Relaxed surfaces of Zr3GeN (Cmcm)

Miller indices refer to the conventional cell with roughly a = 3.5 Å, b = 11.2 Å, c = 8.7 Å. A slab's termination, or an adsorbate's site, needn't be the most stable one. Unless it was free, the lattice is the bulk crystal's, which may come from another functional.

A (010) slab (8 Ge, 8 N and 24 Zr atoms), relaxed in RPBE:
40
Lattice="7.0384 0 0 0 8.7161 0 0 0 26.3294" pbc="T T F"
Ge 0.015 6.537 7.635
Ge 1.791 2.179 7.8
Zr 1.726 4.808 8.908
Zr 1.726 8.266 8.908
Zr 5.301 4.894 8.963
Zr 5.301 8.18 8.963
Zr 7.015 2.179 9.834
Zr 3.536 2.179 9.856
N 0.007 0.002 10.312
N 0.007 4.356 10.312
N 3.509 4.38 10.312
N 3.509 8.694 10.312
Zr 0.007 6.537 11.012
Zr 3.511 6.537 11.002
Zr 1.757 0.44 11.824
Zr 5.282 0.432 11.817
Zr 1.757 3.918 11.824
Zr 5.282 3.926 11.817
Ge 0.001 2.179 13.157
Ge 3.518 2.179 13.16
Ge 1.759 6.537 13.172
Ge 5.28 6.537 13.169
Zr 0.002 4.798 14.505
Zr 3.516 4.79 14.513
Zr 0.002 8.276 14.505
Zr 3.516 8.284 14.513
Zr 1.753 2.179 15.318
Zr 5.287 2.179 15.328
N 5.289 0.022 16.017
N 5.289 4.336 16.017
N 1.753 4.36 16.017
N 1.753 8.714 16.017
Zr 1.783 6.537 16.496
Zr 5.262 6.537 16.474
Zr 0.033 0.45 17.421
Zr 3.497 0.536 17.367
Zr 3.497 3.822 17.367
Zr 0.033 3.908 17.421
Ge 7.006 6.537 18.529
Ge 1.745 2.179 18.694

A (010) slab with H added as an adsorbate (8 Ge, 1 H, 8 N and 24 Zr atoms), relaxed in RPBE with the first 22 atoms held:
41
Lattice="7.0384 0 0 0 8.7161 0 0 0 26.3294" pbc="T T F"
Ge 0.015 6.537 6.385
Ge 1.791 2.179 6.55
Zr 1.726 4.808 7.658
Zr 5.301 4.894 7.713
Zr 5.301 8.18 7.713
Zr 1.726 8.266 7.658
Zr 3.536 2.179 8.606
Zr 7.015 2.179 8.584
N 0.007 0.002 9.062
N 0.007 4.356 9.062
N 3.509 4.38 9.062
N 3.509 8.694 9.062
Zr 0.007 6.537 9.762
Zr 3.511 6.537 9.752
Zr 1.757 0.44 10.574
Zr 5.282 0.432 10.567
Zr 1.757 3.918 10.574
Zr 5.282 3.926 10.567
Ge 0.001 2.179 11.907
Ge 3.518 2.179 11.91
Ge 1.759 6.537 11.922
Ge 5.28 6.537 11.919
Zr 3.519 8.296 13.235
Zr 3.516 4.794 13.266
Zr 7.038 4.788 13.265
Zr 0.004 8.264 13.296
Zr 1.753 2.178 14.071
Zr 5.288 2.175 14.077
N 5.281 0.019 14.77
N 5.29 4.343 14.764
N 1.745 4.366 14.763
N 1.765 8.712 14.766
Zr 1.836 6.533 15.309
Zr 5.208 6.538 15.286
Zr 3.491 0.537 16.111
Zr 3.506 3.827 16.104
Zr 0.035 0.454 16.185
Zr 0.03 3.912 16.167
H 3.517 7.188 16.413
Ge 7.006 6.517 17.282
Ge 1.749 2.187 17.434

A (010) slab with H added as an adsorbate (8 Ge, 1 H, 8 N and 24 Zr atoms), relaxed in RPBE with the first 22 atoms held:
41
Lattice="7.0384 0 0 0 8.7161 0 0 0 26.3294" pbc="T T F"
Ge 0.015 6.537 6.385
Ge 1.791 2.179 6.55
Zr 1.726 4.808 7.658
Zr 5.301 4.894 7.713
Zr 5.301 8.18 7.713
Zr 1.726 8.266 7.658
Zr 3.536 2.179 8.606
Zr 7.015 2.179 8.584
N 0.007 0.002 9.062
N 0.007 4.356 9.062
N 3.509 4.38 9.062
N 3.509 8.694 9.062
Zr 0.007 6.537 9.762
Zr 3.511 6.537 9.752
Zr 1.757 0.44 10.574
Zr 5.282 0.432 10.567
Zr 1.757 3.918 10.574
Zr 5.282 3.926 10.567
Ge 0.001 2.179 11.907
Ge 3.518 2.179 11.91
Ge 1.759 6.537 11.922
Ge 5.28 6.537 11.919
Zr 0.006 4.789 13.27
Zr 3.511 4.782 13.275
Zr 0.013 8.28 13.252
Zr 3.508 8.29 13.264
Zr 1.751 2.218 14.102
Zr 5.282 2.175 14.056
N 5.29 4.338 14.742
N 5.29 0.029 14.762
N 1.742 4.377 14.768
N 1.753 8.704 14.755
Zr 5.263 6.559 15.206
Zr 1.788 6.505 15.271
Zr 3.485 0.522 16.114
Zr 0.049 0.442 16.153
Zr 3.61 3.8 16.195
Zr 6.938 3.916 16.278
Ge 7.007 6.612 17.278
Ge 1.735 2.18 17.416
H 5.237 3.772 17.393
